Relaxed structures: P4/mmm FePt(101) on Fd-3m HfMo2(111)

2 cells of FePt(101) on 1 of HfMo2(111), with [11-1] along [10-1]; the film is strained by +0.2% and −2.3% in the plane and +1.1% along its normal. The learned potential PET-MAD placed the film on the substrate, for up to three pairs of terminations. DFT then relaxed up to 6 Å on each side of the interface, with the rest of the substrate held and the rest of the film rigid, and the same atoms of each slab alone.

The interface (12 Fe, 6 Hf, 12 Mo and 12 Pt atoms), relaxed in r2SCAN+rVV10:
42
Lattice="5.3282 0 0 -2.6641 4.6144 0 0 0 38.4" pbc="T T F"
Hf 2.669 1.548 6.971
Mo 0.009 0.002 7.386
Hf 0.009 3.083 7.903
Mo 1.337 0.77 9.503
Mo 4.001 0.77 9.507
Mo 2.668 3.074 9.505
Hf 0.003 3.079 11.132
Mo 2.664 1.537 11.655
Hf 0 0 12.197
Mo 2.656 0.01 13.841
Mo 1.329 2.309 13.839
Mo 3.984 2.309 13.841
Hf 5.315 0.007 15.454
Mo -0.007 3.08 15.992
Hf 2.659 1.54 16.609
Mo 0.03 1.506 18.144
Mo 1.374 3.834 18.144
Mo -1.428 3.9 18.146
Pt 3.833 0.862 20.293
Pt -0.047 3.103 20.366
Fe 1.197 0.789 20.472
Fe 2.579 3.18 20.472
Fe -0.143 1.612 22.609
Pt 2.534 1.612 22.617
Pt -1.451 3.913 22.615
Fe 1.195 3.93 22.609
Fe 2.526 0.075 24.801
Pt 5.182 0.083 24.828
Pt 1.189 2.389 24.834
Fe 3.861 2.387 24.802
Fe 1.137 0.88 27.029
Pt 3.801 0.88 27.029
Pt -0.195 3.188 27.029
Fe 2.469 3.188 27.029
Fe -0.265 1.69 29.251
Pt 2.399 1.69 29.251
Pt -1.597 3.997 29.251
Fe 1.067 3.997 29.251
Fe 2.329 0.193 31.473
Pt 4.993 0.193 31.473
Pt 0.997 2.5 31.473
Fe 3.661 2.5 31.473

The strained slab of P4/mmm FePt(101) alone (12 Fe and 12 Pt atoms), relaxed in r2SCAN+rVV10:
24
Lattice="5.3282 0 0 -2.6641 4.6144 0 0 0 25.6" pbc="T T F"
Fe 1.508 0.659 7.158
Fe 2.845 2.976 7.158
Pt 4.184 0.659 7.415
Pt 0.198 2.96 7.414
Pt 2.315 1.738 9.397
Pt -1.681 4.045 9.397
Fe -0.366 1.749 9.615
Fe 0.965 4.054 9.615
Fe 2.302 0.204 11.696
Pt 4.995 0.191 11.714
Pt 1.002 2.496 11.716
Fe 3.637 2.515 11.696
Fe 0.992 0.963 13.911
Pt 3.656 0.963 13.911
Pt -0.34 3.271 13.911
Fe 2.324 3.271 13.911
Fe -0.41 1.773 16.134
Pt 2.254 1.773 16.134
Pt -1.742 4.08 16.134
Fe 0.922 4.08 16.134
Fe 2.184 0.275 18.356
Pt 4.848 0.275 18.356
Pt 0.852 2.583 18.356
Fe 3.516 2.583 18.356

The interface (12 Fe, 6 Hf, 12 Mo and 12 Pt atoms), relaxed in r2SCAN+rVV10:
42
Lattice="5.3282 0 0 -2.6641 4.6144 0 0 0 38.4" pbc="T T F"
Mo 1.289 0.737 7.165
Mo 4.044 0.738 7.164
Mo 2.661 3.127 7.173
Hf 0 3.077 8.639
Mo 2.664 1.537 9.22
Hf 5.326 0 9.758
Mo -1.331 2.306 11.358
Mo 1.331 2.306 11.358
Mo -0.002 4.61 11.356
Hf 0 0 12.975
Mo 0.001 3.073 13.534
Hf 2.66 1.537 14.081
Mo -0.009 1.537 15.702
Mo -1.344 3.845 15.692
Mo 1.323 3.844 15.7
Hf 2.661 1.532 17.38
Mo 5.302 0.001 17.872
Hf 0.003 3.078 18.24
Pt 1.438 0.676 19.974
Pt 2.756 2.959 19.959
Fe 4.078 0.657 20.169
Fe -0.028 3.02 20.691
Fe 2.829 1.371 22.362
Pt 0.179 1.347 22.492
Pt 1.53 3.674 22.491
Fe -1.239 3.724 22.557
Fe 1.47 2.148 24.669
Pt -1.204 2.153 24.69
Fe -2.534 4.468 24.73
Pt 0.138 4.464 24.692
Pt 1.424 0.638 26.899
Fe 4.088 0.638 26.899
Fe 0.092 2.946 26.899
Pt 2.756 2.946 26.899
Pt 0.022 1.448 29.121
Fe 2.686 1.448 29.121
Fe -1.31 3.755 29.121
Pt 1.354 3.755 29.121
Fe 1.284 2.258 31.343
Pt 3.948 2.258 31.343
Pt -0.048 4.565 31.343
Fe 2.616 4.565 31.343
